Relaxed point defects in Ba3Ga2O6 (I4/mmm)

Each is one defect in a periodic cell, named by the atoms that it adds and removes. Nearby atoms may have rearranged, and its site needn't be the most stable one. Unless it was free, the lattice is the bulk crystal's, which may come from another functional.

O in place of one Ga atom (Ba27Ga17O55, charge -3), loosely relaxed in r2SCAN:
99
Lattice="11.8848 0 0 0 11.8848 0 5.9424 5.9424 10.8251" pbc="T T T"
Ba 4.009 3.849 0.031
Ba 4.005 8.026 0.032
O 11.916 1.999 1.845
O 9.964 3.987 1.829
O 11.975 5.94 1.835
O 9.963 7.892 1.831
O 11.914 9.882 1.846
O 6.009 11.884 1.828
O 4 1.92 1.938
O 7.996 1.977 1.873
O 2.039 3.903 1.941
O 5.98 3.912 1.904
O 4.071 5.94 1.934
O 7.932 5.941 1.863
O 2.04 7.979 1.942
O 5.981 7.97 1.905
O 7.997 9.904 1.875
O 4.003 9.962 1.938
O 1.995 11.881 1.868
O 9.951 11.884 1.87
Ga 2.08 5.94 2.159
Ga 9.965 5.94 2.213
Ga 2.005 1.961 2.304
Ga 6.003 1.953 2.262
Ga 9.957 1.997 2.25
Ga 5.987 5.941 2.274
Ga 2.004 9.919 2.304
Ga 6.004 9.93 2.265
Ga 9.957 9.884 2.25
Ba 3.993 3.945 3.936
Ba 7.978 3.961 3.906
Ba 11.945 3.98 3.927
Ba 3.996 7.935 3.937
Ba 7.975 7.919 3.909
Ba 11.944 7.903 3.927
Ba 11.896 11.882 3.937
Ba 3.986 11.885 3.967
Ba 8.005 11.885 3.951
O 6.001 5.939 4.145
O 9.958 5.94 4.09
O 13.934 5.941 4.067
O 6.013 9.942 4.136
O 9.948 9.862 4.13
O 6.013 13.827 4.134
O 9.951 13.906 4.13
O 13.885 9.925 4.178
O 13.882 13.841 4.178
O 7.924 4.002 6.546
O 7.927 7.874 6.547
O 11.811 11.882 6.473
O 4.004 3.976 6.591
O 11.902 4.035 6.646
O 11.897 7.842 6.645
O 4.005 7.904 6.591
O 3.99 11.877 6.628
O 7.98 11.884 6.674
Ba 5.961 5.942 6.827
Ba 9.889 5.938 6.818
Ba 13.935 5.94 6.819
Ba 5.945 9.857 6.815
Ba 5.945 13.902 6.814
Ba 10.036 9.97 6.99
Ba 13.722 10.032 7.037
Ba 13.725 13.73 7.036
Ba 10.035 13.795 6.991
Ga 7.926 7.903 8.438
Ga 7.927 15.861 8.437
Ga 11.91 7.819 8.54
Ga 15.881 7.911 8.482
Ga 7.739 11.882 8.539
Ga 15.909 11.887 8.517
Ga 11.905 15.941 8.541
Ga 15.883 15.851 8.483
O 7.906 9.844 8.722
O 7.906 13.926 8.727
O 7.889 5.934 8.859
O 15.929 5.944 8.889
O 9.816 7.842 8.876
O 13.957 7.843 8.858
O 5.989 7.895 8.882
O 15.924 9.798 8.893
O 5.871 11.881 8.891
O 15.924 13.96 8.892
O 5.98 15.869 8.881
O 9.823 15.921 8.876
O 13.964 15.92 8.863
O 11.897 5.938 8.999
O 11.868 9.576 9.08
O 14.17 11.879 9.072
O 11.873 14.183 9.082
O 9.496 11.884 9.466
O 8.311 11.881 10.478
Ba 13.869 9.914 10.733
Ba 13.87 13.852 10.735
Ba 5.978 5.938 10.76
Ba 9.876 5.945 10.785
Ba 13.951 5.94 10.788
Ba 6.058 9.905 10.76
Ba 6.064 13.86 10.762

O in place of one Ga atom (Ba27Ga17O55, charge -5), loosely relaxed in r2SCAN:
99
Lattice="11.8848 0 0 0 11.8848 0 5.9424 5.9424 10.8251" pbc="T T T"
O 1.934 5.94 0.058
O 2.011 11.884 1.832
O 5.99 11.885 1.833
O 7.959 1.946 1.88
O 4.016 1.951 1.883
O 11.889 1.966 1.861
O 2.006 3.839 1.926
O 5.999 3.924 1.899
O 9.91 3.926 1.902
O 4.117 5.94 1.908
O 7.948 5.94 1.85
O 11.771 5.941 1.944
O 2.007 8.043 1.928
O 6.001 7.956 1.9
O 9.909 7.953 1.903
O 4.017 9.932 1.88
O 7.958 9.935 1.881
O 11.89 9.914 1.861
O 9.924 11.881 1.853
Ga 1.999 5.941 1.963
Ga 5.978 1.966 2.247
Ga 5.977 9.916 2.244
Ga 2.016 1.956 2.268
Ga 9.932 1.974 2.263
Ga 6.003 5.94 2.265
Ga 9.889 5.939 2.269
Ga 2.016 9.927 2.268
Ga 9.932 9.904 2.263
Ba 7.957 3.924 3.934
Ba 3.969 3.965 3.879
Ba 11.932 3.965 3.906
O 13.896 5.941 3.919
Ba 3.973 7.916 3.877
Ba 11.931 7.915 3.906
Ba 7.955 7.954 3.935
Ba 11.913 11.881 3.899
Ba 3.979 11.883 3.966
Ba 7.977 11.884 3.984
O 6.025 5.938 4.142
O 5.986 9.942 4.13
O 9.921 9.915 4.145
O 5.985 13.825 4.132
O 9.923 13.849 4.145
O 9.865 5.941 4.152
O 13.904 9.94 4.151
O 13.903 13.825 4.151
O 11.963 11.882 6.381
O 4.015 3.994 6.565
O 7.931 3.999 6.589
O 11.94 4.049 6.64
O 11.941 7.828 6.64
O 4.015 7.884 6.564
O 7.929 7.88 6.586
O 4.004 11.883 6.636
O 7.881 11.881 6.742
Ba 5.979 5.939 6.83
Ba 9.9 5.94 6.825
Ba 13.947 5.939 6.804
Ba 6.012 9.904 6.874
Ba 6.014 13.861 6.874
Ba 13.764 10.03 7.018
Ba 10.056 10.053 7.027
Ba 10.053 13.71 7.03
Ba 13.766 13.734 7.019
Ga 11.909 7.811 8.535
Ga 7.948 7.898 8.479
Ga 15.901 7.908 8.462
Ga 15.955 11.883 8.531
Ga 7.949 15.866 8.483
Ga 15.9 15.854 8.462
Ga 11.907 15.952 8.535
Ga 7.921 11.88 8.789
O 7.907 5.938 8.909
O 15.932 5.939 8.872
O 9.865 7.826 8.852
O 13.99 7.827 8.854
O 5.976 7.88 8.88
O 7.912 9.778 8.87
O 15.934 9.803 8.861
O 5.916 11.882 8.883
O 9.786 11.879 8.871
O 7.913 13.986 8.873
O 15.935 13.96 8.863
O 5.974 15.883 8.88
O 9.867 15.939 8.855
O 13.989 15.938 8.855
O 11.93 5.94 8.999
O 11.924 9.548 9.092
O 14.222 11.882 9.109
O 11.926 14.214 9.09
Ba 13.892 9.889 10.742
Ba 9.905 9.978 10.744
Ba 9.906 13.785 10.743
Ba 13.892 13.876 10.742
Ba 5.958 5.94 10.762
Ba 9.911 5.942 10.793
Ba 13.947 5.939 10.788
Ba 6.01 9.93 10.802
Ba 6.01 13.835 10.804

O in place of one Ga atom (Ba27Ga17O55, charge -2, atomic moments summing to 0.9 μB), relaxed in r2SCAN:
99
Lattice="11.8848 0 0 0 11.8848 0 5.9424 5.9424 10.8251" pbc="T T T"
Ba 3.995 3.845 0.045
Ba 4.002 8.04 0.037
Ba 3.954 11.875 0.013
O 9.961 3.995 1.826
O 7.922 5.941 1.849
O 11.979 5.94 1.832
O 9.965 7.889 1.832
O 11.909 9.884 1.85
O 6.014 11.884 1.827
O 3.996 1.917 1.944
O 7.998 1.975 1.874
O 11.909 1.999 1.851
O 2.036 3.903 1.942
O 5.98 3.905 1.894
O 4.068 5.94 1.918
O 2.037 7.978 1.944
O 5.981 7.977 1.898
O 8 9.909 1.879
O 3.997 9.964 1.946
O 1.987 11.883 1.873
O 9.951 11.885 1.878
Ga 2.078 5.94 2.171
Ga 9.961 5.942 2.205
Ga 2.001 1.965 2.307
Ga 6.001 1.955 2.264
Ga 9.953 2.001 2.256
Ga 5.986 5.941 2.256
Ga 2.001 9.917 2.307
Ga 6.002 9.929 2.266
Ga 9.955 9.884 2.257
Ba 4 3.939 3.931
Ba 7.98 3.961 3.898
Ba 11.942 3.968 3.928
Ba 3.999 7.941 3.93
Ba 7.982 7.921 3.898
Ba 11.942 7.91 3.926
Ba 11.893 11.884 3.931
Ba 3.98 11.883 3.972
Ba 8.017 11.883 3.957
O 6.002 5.942 4.125
O 9.961 5.94 4.081
O 13.933 5.94 4.073
O 6.02 9.948 4.135
O 9.951 9.862 4.136
O 6.021 13.818 4.134
O 9.948 13.906 4.135
O 13.877 9.926 4.181
O 13.877 13.839 4.18
O 7.921 4.005 6.546
O 7.92 7.875 6.548
O 11.818 11.878 6.462
O 4.016 3.99 6.596
O 11.897 7.826 6.648
O 4.01 7.894 6.594
O 3.999 11.878 6.638
O 11.895 4.048 6.651
O 7.968 11.88 6.679
Ba 5.966 5.942 6.795
Ba 9.888 5.937 6.785
Ba 13.934 5.935 6.793
Ba 5.942 9.86 6.793
Ba 5.941 13.902 6.794
Ba 10.034 9.973 6.973
Ba 13.73 10.024 7.005
Ba 13.727 13.735 7.019
Ba 10.037 13.784 6.981
Ga 7.912 7.927 8.432
Ga 7.934 15.838 8.429
Ga 11.936 7.785 8.532
Ga 15.878 7.903 8.48
Ga 7.736 11.879 8.538
Ga 15.934 11.868 8.517
Ga 15.874 15.87 8.481
Ga 11.918 15.963 8.538
O 7.896 9.838 8.729
O 7.889 13.927 8.726
O 7.884 5.94 8.865
O 15.936 5.943 8.895
O 9.794 7.799 8.877
O 13.958 7.834 8.853
O 5.99 7.874 8.883
O 15.932 9.785 8.891
O 5.876 11.879 8.904
O 15.957 13.989 8.895
O 5.999 15.902 8.885
O 13.965 15.933 8.856
O 9.805 15.952 8.876
O 11.892 5.935 9.02
O 11.841 9.531 9.076
O 14.203 11.894 9.072
O 11.865 14.216 9.082
O 9.494 11.883 9.454
O 8.311 11.884 10.469
Ba 5.964 5.946 10.815
Ba 13.951 5.939 10.811
Ba 6.055 9.901 10.782
Ba 13.873 9.909 10.75
Ba 6.062 13.86 10.788
Ba 13.874 13.863 10.752

O in place of one Ga atom (Ba27Ga17O55, charge -4, atomic moments summing to 0.9 μB), loosely relaxed in r2SCAN:
99
Lattice="11.8848 0 0 0 11.8848 0 5.9424 5.9424 10.8251" pbc="T T T"
Ba 0.059 3.993 -0.001
O 1.937 5.939 0.052
O 7.948 5.939 1.848
O 2.009 11.881 1.84
O 5.99 11.884 1.834
O 4.015 1.946 1.887
O 7.961 1.946 1.884
O 11.89 1.962 1.864
O 2.004 3.839 1.926
O 6.001 3.922 1.898
O 9.91 3.927 1.903
O 4.116 5.94 1.906
O 11.773 5.941 1.943
O 2.007 8.041 1.925
O 6.001 7.956 1.898
O 9.911 7.952 1.906
O 4.016 9.932 1.881
O 7.959 9.936 1.883
O 11.89 9.917 1.867
O 9.925 11.882 1.86
Ga 2.002 5.941 1.964
Ga 5.977 1.967 2.249
Ga 5.976 9.913 2.245
Ga 2.017 1.957 2.274
Ga 9.933 1.977 2.269
Ga 6.002 5.938 2.261
Ga 9.89 5.938 2.269
Ga 2.018 9.922 2.277
Ga 9.932 9.902 2.27
Ba 7.958 3.928 3.93
Ba 3.968 3.964 3.873
Ba 11.932 3.957 3.902
O 13.89 5.941 3.919
Ba 3.969 7.916 3.873
Ba 11.932 7.923 3.903
Ba 7.959 7.953 3.93
Ba 11.91 11.882 3.91
Ba 3.985 11.883 3.968
Ba 7.973 11.881 3.985
O 6.023 5.939 4.137
O 9.871 5.94 4.149
O 5.985 9.94 4.129
O 9.92 9.918 4.15
O 5.987 13.826 4.133
O 13.903 9.943 4.159
O 9.921 13.848 4.15
O 13.901 13.821 4.156
O 11.956 11.883 6.399
O 4.02 3.997 6.561
O 7.931 3.994 6.586
O 11.937 4.061 6.634
O 11.939 7.817 6.635
O 4.021 7.883 6.561
O 7.925 7.882 6.587
O 4 11.881 6.634
Ba 5.984 5.937 6.805
Ba 9.889 5.942 6.804
Ba 13.952 5.939 6.772
O 7.886 11.883 6.755
Ba 6.011 9.912 6.851
Ba 6.011 13.854 6.858
Ba 10.06 10.043 7.013
Ba 13.758 10.027 7.01
Ba 10.053 13.719 7.009
Ba 13.762 13.741 7.006
Ga 15.892 7.914 8.45
Ga 15.91 15.852 8.45
Ga 11.915 7.797 8.524
Ga 7.954 7.891 8.474
Ga 15.963 11.879 8.523
Ga 7.954 15.867 8.474
Ga 11.896 15.973 8.523
O 13.997 7.815 8.848
Ga 7.903 11.899 8.794
O 9.866 15.942 8.849
O 7.899 5.938 8.908
O 15.943 5.942 8.87
O 9.856 7.82 8.852
O 5.975 7.864 8.878
O 7.894 9.769 8.873
O 15.944 9.794 8.858
O 5.913 11.881 8.887
O 9.774 11.868 8.871
O 7.911 13.994 8.874
O 15.944 13.972 8.863
O 5.976 15.9 8.877
O 14.004 15.958 8.851
O 11.929 5.941 9.001
O 11.918 9.524 9.093
O 14.237 11.887 9.106
O 11.941 14.242 9.091
Ba 5.959 5.934 10.8
Ba 9.915 5.942 10.811
Ba 13.939 5.944 10.811
Ba 13.889 9.89 10.752
Ba 9.912 9.966 10.77
Ba 6.005 13.836 10.817
Ba 9.909 13.79 10.766
Ba 13.899 13.873 10.763

Ba in place of one O atom (Ba28Ga18O53, charge +2), loosely relaxed in r2SCAN:
99
Lattice="11.8848 0 0 0 11.8848 0 5.9424 5.9424 10.8251" pbc="T T T"
Ba 0.017 3.94 0.005
Ba 7.927 11.854 0.004
Ba 11.871 11.883 0.009
Ba 8.264 3.632 0.167
O 6.012 3.825 1.735
O 8.084 5.866 1.721
O 3.93 5.908 1.82
O 11.841 5.955 1.831
O 1.993 7.898 1.845
O 5.973 7.949 1.823
O 3.97 9.875 1.849
O 5.915 11.904 1.849
O 11.936 1.916 1.907
O 3.908 1.991 1.897
O 1.942 3.973 1.904
O 9.895 7.992 1.893
O 7.91 9.935 1.907
O 11.929 9.896 1.906
O 1.998 11.847 1.903
O 9.954 11.84 1.902
O 8 1.882 2.02
O 9.995 3.84 2.02
Ga 5.935 5.925 2.002
Ga 1.976 5.95 2.246
Ga 5.921 1.943 2.27
Ga 1.988 1.968 2.295
Ga 9.94 5.965 2.258
Ga 2.02 9.863 2.26
Ga 5.928 9.903 2.253
Ga 9.903 9.896 2.298
Ga 9.971 1.899 2.383
Ba 3.991 3.998 3.849
Ba 4 7.87 3.84
Ba 7.883 7.878 3.841
Ba 11.948 11.818 3.785
Ba 7.895 3.991 3.86
Ba 11.907 3.967 3.942
O 5.99 5.893 3.911
Ba 11.895 7.926 3.925
Ba 3.958 11.871 3.937
Ba 7.906 11.857 3.951
O 9.901 5.964 4.134
O 13.856 5.958 4.124
O 5.919 9.894 4.132
O 5.915 13.874 4.146
O 9.932 9.917 4.186
O 13.895 9.872 4.159
O 13.856 13.835 4.184
O 10.016 13.739 4.257
O 3.973 4.04 6.645
O 11.855 4.034 6.608
O 7.803 4.087 6.648
O 3.949 7.925 6.645
O 7.835 7.889 6.649
O 7.844 11.912 6.619
O 11.864 8.064 6.682
O 3.838 11.903 6.691
Ba 5.898 5.97 6.765
Ba 9.879 5.998 6.845
Ba 13.837 5.987 6.837
Ba 9.614 9.693 6.803
Ba 14.039 9.733 6.845
Ba 5.886 9.921 6.841
Ba 5.879 13.895 6.849
Ba 14.075 14.14 6.803
Ba 9.567 14.196 6.778
Ba 11.699 12.021 7.538
Ga 15.87 7.88 8.54
Ga 7.817 11.922 8.49
Ga 11.839 15.943 8.483
Ga 15.864 15.951 8.55
Ga 7.802 7.886 8.554
Ga 11.869 7.93 8.558
Ga 15.829 11.895 8.568
Ga 7.82 15.946 8.562
O 9.664 11.884 8.816
O 11.866 14.08 8.775
O 7.867 5.996 8.945
O 11.89 5.955 8.918
O 15.829 5.988 8.939
O 5.875 7.912 8.932
O 9.911 7.924 8.873
O 13.863 7.918 8.893
O 7.844 9.804 8.874
O 15.856 9.908 8.894
O 5.938 11.884 8.931
O 15.84 13.864 8.874
O 7.836 13.988 8.859
O 5.876 15.907 8.926
O 9.809 15.939 8.851
O 13.93 15.906 8.873
O 13.871 11.841 9.031
O 11.929 9.892 9.056
Ga 12.326 11.439 10.169
Ba 9.901 13.863 10.724
Ba 9.875 5.944 10.815
Ba 9.769 9.847 10.805
Ba 17.816 13.901 10.814
Ba 13.916 13.97 10.805

Ba in place of one O atom (Ba28Ga18O53, charge +4), relaxed in r2SCAN:
99
Lattice="11.8848 0 0 0 11.8848 0 5.9424 5.9424 10.8251" pbc="T T T"
Ba 8.005 3.981 0
Ba 3.956 7.918 0.035
Ba 7.946 7.909 0.007
Ba 7.869 11.823 0.006
Ba 3.92 11.876 0.022
Ba 11.849 2.017 1.047
O 3.44 9.923 1.704
O 5.833 11.403 1.745
O 7.608 1.859 1.839
O 4.244 2.033 1.82
O 10.003 3.435 1.844
O 1.834 3.876 1.809
O 10.077 12.077 1.832
O 1.811 12.527 1.819
O 6.038 4.197 1.881
O 8.188 5.936 1.873
O 1.793 7.684 1.899
O 5.958 7.886 1.889
O 10.069 8.031 1.927
O 11.914 9.991 1.942
O 11.754 5.783 1.959
O 3.897 5.931 2.037
O 8.115 9.883 2.001
Ga 5.845 6.004 2.349
Ga 9.961 6.184 2.35
Ga 1.808 9.543 2.336
Ga 6.208 9.738 2.3
Ga 9.345 1.822 2.449
Ga 2.52 2.216 2.441
Ga 5.943 2.368 2.399
Ga 1.927 5.853 2.362
Ga 9.986 9.896 2.382
Ba 3.975 11.726 3.806
Ba 7.999 4.116 4.033
Ba 3.938 7.92 4.039
Ba 11.791 3.985 4.079
Ba 7.978 7.911 4.103
Ba 11.872 7.867 4.143
Ba 7.783 11.787 4.089
Ba 11.971 11.849 4.051
Ba 4.012 4.141 4.215
O 13.775 5.838 4.228
O 6.012 6.021 4.205
O 9.933 5.981 4.226
O 5.927 9.761 4.158
O 13.799 9.808 4.188
O 9.989 9.994 4.235
O 9.762 13.741 4.229
O 5.934 13.975 4.197
O 13.986 14.058 4.215
O 3.825 11.926 6.519
O 8.088 3.917 6.594
O 7.973 11.87 6.629
O 3.898 3.999 6.692
O 11.828 3.998 6.685
O 4.073 7.839 6.746
O 11.965 11.838 6.668
O 11.889 7.941 6.762
O 7.819 7.995 6.754
Ba 9.967 13.817 6.832
Ba 5.94 13.887 6.815
Ba 13.822 13.894 6.818
Ba 5.964 5.897 6.92
Ba 5.932 9.946 6.864
Ba 9.939 9.876 6.921
Ba 13.872 9.858 6.905
Ba 9.92 5.988 6.968
Ba 13.824 5.987 6.968
Ga 15.732 11.964 8.381
Ga 8.064 15.747 8.446
Ga 8.123 11.923 8.47
Ga 11.946 11.912 8.538
Ga 15.629 15.821 8.527
Ga 7.896 7.88 8.613
Ga 11.887 7.939 8.641
Ga 15.886 7.974 8.607
Ga 11.838 15.784 8.554
O 5.717 12.102 8.681
O 6.194 15.634 8.747
O 7.922 5.917 8.846
O 15.87 9.94 8.831
O 10.051 11.831 8.881
O 13.881 11.887 8.943
O 13.711 15.89 8.931
O 15.931 5.73 9.031
O 11.834 6.071 8.995
O 14.032 7.865 9.024
O 9.755 8.017 9.008
O 11.956 9.813 9.023
O 7.851 10.124 8.994
O 8.026 13.725 8.969
O 11.897 13.844 8.962
O 15.756 13.999 8.957
O 9.929 15.828 8.964
O 5.948 7.932 9.267
Ba 5.861 10.545 10.469
Ba 6.06 17.226 10.517
Ba 5.931 13.857 10.725
Ba 9.923 9.986 10.776

Ga in place of one O atom (Ba27Ga19O53, charge +1), loosely relaxed in r2SCAN:
99
Lattice="11.8848 0 0 0 11.8848 0 5.9424 5.9424 10.8251" pbc="T T T"
Ba 3.945 3.999 0.023
Ba 7.943 4.001 0.024
Ba 4.037 7.924 0.03
Ba 7.848 7.923 0.031
Ba 11.887 7.922 0.047
Ba 3.944 11.848 0.026
Ba 7.942 11.847 0.025
Ga 11.883 1.984 0.89
O 2.061 7.928 1.849
O 9.826 7.921 1.848
O 3.972 1.981 1.869
O 7.914 1.984 1.869
O 5.941 3.928 1.899
O 1.92 4.149 1.89
O 9.967 4.16 1.883
O 4.016 5.95 1.935
O 7.86 5.95 1.939
O 4.023 9.899 1.937
O 7.867 9.898 1.937
O 1.917 11.689 1.885
O 9.969 11.698 1.888
O 5.944 11.923 1.901
O 11.891 6.104 2.025
O 5.941 7.924 1.987
O 11.879 9.744 2.024
Ga 2.104 1.986 2.127
Ga 9.781 1.982 2.128
Ga 5.943 1.983 2.291
Ga 5.941 5.936 2.327
Ga 2.016 6.023 2.344
Ga 9.867 6.025 2.342
Ga 2.017 9.825 2.343
Ga 9.868 9.827 2.342
Ga 5.943 9.914 2.326
Ba 3.941 3.971 3.94
Ba 7.947 3.972 3.937
Ba 11.881 4.037 3.935
Ba 11.886 11.814 3.935
Ba 3.94 11.88 3.937
Ba 7.943 11.876 3.94
Ba 4.015 7.924 4.016
Ba 7.866 7.927 4.017
Ba 11.889 7.924 4.038
O 10.005 13.867 3.993
O 13.762 13.867 3.991
O 5.94 5.891 4.214
O 9.854 6.018 4.225
O 13.917 6.014 4.227
O 9.855 9.832 4.225
O 13.916 9.834 4.226
O 5.942 9.958 4.213
O 5.943 13.87 4.157
O 3.895 3.918 6.634
O 7.993 3.92 6.633
O 11.887 4.029 6.641
O 11.885 11.816 6.639
O 3.895 11.928 6.634
O 7.995 11.927 6.635
O 11.885 7.921 6.747
Ba 5.944 13.862 6.804
Ba 9.963 13.867 6.804
Ba 13.81 13.864 6.805
Ba 5.943 5.879 6.871
Ba 9.88 5.981 6.913
Ba 13.894 5.985 6.914
O 4.149 7.923 6.867
O 7.74 7.921 6.868
Ba 9.878 9.862 6.913
Ba 13.892 9.86 6.915
Ba 5.946 9.965 6.869
Ga 7.993 11.949 8.497
Ga 11.886 11.873 8.514
Ga 15.779 11.951 8.496
Ga 7.994 15.781 8.495
Ga 15.779 15.781 8.496
Ga 11.886 15.857 8.516
Ga 11.886 7.922 8.616
Ga 7.909 7.921 8.729
Ga 15.868 7.923 8.729
O 5.946 12.033 8.782
O 5.946 15.697 8.781
O 9.943 11.87 8.912
O 13.828 11.874 8.912
O 11.884 13.864 8.851
O 9.944 15.86 8.914
O 13.827 15.858 8.914
O 7.856 5.873 8.954
O 15.915 5.868 8.953
O 11.887 5.995 8.973
O 9.826 7.923 9.015
O 13.951 7.923 9.018
O 11.886 9.851 8.971
O 7.855 9.971 8.953
O 15.915 9.98 8.951
O 7.995 13.865 8.977
O 15.78 13.866 8.979
O 5.932 7.924 9.701
Ba 5.944 10.478 10.716
Ba 5.947 17.249 10.712

Ga in place of one O atom (Ba27Ga19O53, charge +3), relaxed in r2SCAN:
99
Lattice="11.8848 0 0 0 11.8848 0 5.9424 5.9424 10.8251" pbc="T T T"
Ba 7.891 7.912 0.016
Ba 3.951 8.046 0.068
O 10.334 1.559 0.733
O 1.568 1.66 0.684
O 2.934 10.405 1.564
Ga 11.909 1.523 1.808
O 5.907 8.431 1.774
O 7.786 1.843 1.938
O 4.125 1.861 1.928
O 4.128 6.035 1.892
O 7.769 5.996 1.916
O 1.912 7.767 1.938
O 9.905 7.764 1.936
O 11.699 10.066 1.893
O 8.323 10.169 1.932
O 5.921 11.782 1.866
O 5.949 3.848 2.005
O 2.052 4.084 2.009
O 9.84 4.07 1.961
O 11.863 5.848 2.026
Ga 2.378 2.256 2.276
Ga 9.529 2.264 2.278
Ga 5.939 5.729 2.303
Ga 6.381 10.071 2.332
Ga 5.953 1.922 2.395
Ga 1.921 5.927 2.396
Ga 9.923 5.909 2.385
Ga 1.61 9.572 2.376
Ga 9.98 9.547 2.457
Ba 4.039 7.953 3.926
Ba 3.952 11.73 3.924
Ba 11.894 3.928 4.093
Ba 4.027 4.003 4.116
Ba 7.85 3.999 4.114
Ba 7.862 7.841 4.072
O 9.848 13.833 4.081
O 13.979 13.763 4.072
O 5.925 5.974 4.18
Ba 11.861 7.701 4.233
O 13.673 9.779 4.213
O 6.082 9.969 4.186
Ba 7.977 11.913 4.176
O 9.833 5.893 4.252
O 13.938 5.941 4.254
O 9.987 9.81 4.278
Ba 11.878 11.725 4.335
O 5.942 13.742 4.254
O 7.952 3.846 6.646
O 3.93 3.854 6.653
O 11.932 3.933 6.685
O 4 7.921 6.669
O 7.916 7.897 6.701
O 11.894 7.875 6.745
O 3.914 11.824 6.675
O 8.003 11.872 6.735
O 11.878 11.842 6.793
Ba 5.942 5.908 6.868
Ba 9.903 5.908 6.948
Ba 13.912 5.922 6.93
Ba 5.962 9.886 6.909
Ba 5.931 13.764 6.896
Ba 13.876 13.805 6.913
Ba 9.899 9.838 7.001
Ba 13.88 9.832 6.964
Ba 9.942 13.838 6.96
Ga 7.976 15.748 8.503
Ga 15.822 15.747 8.51
Ga 7.905 7.895 8.594
Ga 11.899 7.879 8.604
Ga 15.894 7.895 8.568
Ga 15.82 11.837 8.555
Ga 7.967 11.866 8.602
Ga 11.919 15.814 8.568
Ga 11.884 11.876 8.659
O 7.924 5.816 8.812
O 15.888 5.841 8.835
O 5.926 15.665 8.804
O 5.957 7.869 8.885
O 9.858 7.903 8.92
O 13.94 7.906 8.931
O 5.961 11.862 8.95
O 9.954 15.827 8.885
O 13.882 15.811 8.95
O 11.939 5.941 8.984
O 11.885 9.81 9.017
O 7.926 9.915 8.961
O 15.866 9.911 8.954
O 13.827 11.84 9.013
O 7.956 13.832 8.99
O 15.81 13.78 8.963
O 11.896 13.858 8.976
O 9.945 11.879 9.051
Ba 6.007 17.513 10.452
Ba 9.905 5.988 10.742
Ba 13.969 5.973 10.741
Ba 5.95 9.909 10.734
Ba 9.905 9.892 10.824
Ba 13.866 9.872 10.808
Ba 5.921 13.742 10.773

Ga in place of one O atom (Ba27Ga19O53, charge +5), loosely relaxed in r2SCAN:
99
Lattice="11.8848 0 0 0 11.8848 0 5.9424 5.9424 10.8251" pbc="T T T"
Ba 3.953 3.993 0.009
Ba 7.985 7.986 0.03
Ba 3.919 8.098 0.108
O 10.481 1.345 0.858
O 1.334 1.403 0.865
O 3.165 10.337 1.75
O 5.918 11.759 1.817
O 5.95 3.979 1.947
O 11.854 5.829 1.91
O 7.914 6.046 1.915
O 4.009 6.077 1.921
O 5.977 8.269 1.873
O 4.088 1.891 1.989
O 7.782 1.871 1.966
O 1.752 7.888 1.965
O 10.101 7.94 1.962
O 8.304 10.192 1.955
Ga 2.324 2.242 2.124
Ga 9.537 2.241 2.118
O 2.007 4.043 2.051
O 9.873 4.023 2.056
O 11.754 10.668 2.076
Ga 11.858 12.77 2.135
Ga 5.955 5.945 2.235
Ga 1.913 5.978 2.34
Ga 9.941 5.969 2.336
Ga 6.347 10.034 2.314
Ga 5.943 2.001 2.352
Ga 1.663 9.702 2.43
Ga 10.012 9.714 2.475
O 10.478 13.331 3.518
O 13.252 13.328 3.51
Ba 3.97 11.764 3.934
Ba 11.882 3.944 4.045
Ba 4.05 4.107 4.021
Ba 7.828 4.09 4.029
Ba 3.999 8.012 3.959
O 5.948 6.015 4.108
Ba 7.928 7.909 4.084
Ba 7.984 11.939 4.149
O 9.879 5.916 4.204
O 13.882 5.93 4.201
Ba 11.869 7.698 4.237
O 6.076 10.019 4.163
O 5.943 13.81 4.196
O 9.948 9.827 4.302
O 13.713 9.762 4.269
Ba 11.883 11.465 4.746
O 3.87 3.838 6.554
O 8.018 3.826 6.562
O 3.966 7.926 6.64
O 11.911 3.883 6.686
O 7.947 7.914 6.676
O 3.899 11.836 6.7
Ba 5.944 5.926 6.789
O 11.885 7.95 6.783
O 8.007 11.868 6.755
Ba 5.932 13.756 6.845
Ba 9.928 5.913 6.924
Ba 13.868 5.925 6.902
Ba 5.959 9.888 6.915
O 11.882 11.893 7.041
Ba 13.842 13.79 7.021
Ba 13.901 9.842 7.061
Ba 9.881 9.852 7.093
Ba 9.958 13.809 7.071
Ga 7.965 15.754 8.425
Ga 15.817 15.755 8.413
Ga 15.883 7.881 8.524
Ga 7.909 7.879 8.552
Ga 11.893 7.885 8.645
Ga 15.861 11.839 8.587
Ga 7.927 11.865 8.634
O 5.935 15.681 8.636
Ga 11.909 15.832 8.582
O 7.945 5.835 8.745
O 15.847 5.849 8.744
O 5.953 7.837 8.819
Ga 11.884 11.892 8.858
O 15.829 13.823 8.918
O 9.935 15.826 8.88
O 13.879 15.814 8.91
O 11.919 5.929 8.989
O 9.869 7.917 8.965
O 13.918 7.913 8.961
O 7.905 9.881 8.977
O 15.879 9.872 8.955
O 5.949 11.842 8.997
O 7.95 13.852 8.968
O 11.889 9.855 9.119
O 9.892 11.91 9.145
O 13.889 11.88 9.11
O 11.897 13.881 9.121
Ba 5.966 17.518 10.292
Ba 9.865 5.962 10.741
Ba 13.963 5.961 10.723
Ba 5.936 13.775 10.709
Ba 5.938 9.738 10.793
Ba 13.883 9.915 10.816
